Relaxed point defects in MgZr6N (P-1)

Each is one defect in a periodic cell, named by the atoms that it adds and removes. Nearby atoms may have rearranged, and its site needn't be the most stable one. Unless it was free, the lattice is the bulk crystal's, which may come from another functional.

One Mg vacancy (Mg5N6Zr36), relaxed in r2SCAN:
47
Lattice="-7.523 4.9073 5.4751 -0.7536 1.7837 -10.8105 -8.2987 -5.0246 -5.3818" pbc="T T T"
Zr -8.726 -2.641 -13.415
Zr -5.937 -1.632 -12.253
Zr -11.133 -1.52 -12.231
Zr -13.922 0.11 -11.64
Zr -8.533 0.084 -11.6
Zr -3.32 0.127 -11.65
Mg -11.27 1.523 -10.753
Zr -8.669 -2.607 -9.878
Zr -6.043 -0.701 -9.431
Zr -11.421 -0.977 -9.196
Zr -8.621 0.16 -8.299
Zr -13.936 0.307 -8.302
Zr -3.342 0.303 -8.248
N -4.526 -1.62 -8.096
N -9.679 -1.791 -8.027
N -9.823 4.164 -8.039
Zr -10.937 2.225 -7.826
Zr -5.558 2.281 -7.746
Zr -8.168 3.305 -6.868
Zr -8.273 -2.839 -6.613
Zr -5.657 -0.802 -6.288
Zr -10.756 -0.897 -6.222
Mg -13.391 0.677 -5.365
Mg -8.288 0.833 -5.359
Mg -3.185 0.989 -5.352
Zr -5.82 2.563 -4.495
Zr -10.919 2.469 -4.43
Zr -8.302 4.505 -4.104
Zr -8.407 -1.639 -3.849
Zr -11.018 -0.615 -2.972
Zr -5.638 -0.559 -2.892
N -6.753 -2.498 -2.678
N -6.896 3.457 -2.69
Zr -13.234 1.363 -2.469
Zr -2.64 1.359 -2.415
Zr -7.954 1.507 -2.418
Zr -5.154 2.643 -1.522
Zr -10.533 2.367 -1.286
Zr -7.907 4.274 -0.839
Mg -5.305 0.143 0.036
Zr -13.256 1.539 0.932
Zr -8.042 1.583 0.883
Zr -2.653 1.556 0.923
Zr -5.443 3.187 1.514
Zr -10.638 3.298 1.536
N -3.762 2.454 2.738
Zr -7.849 4.307 2.698
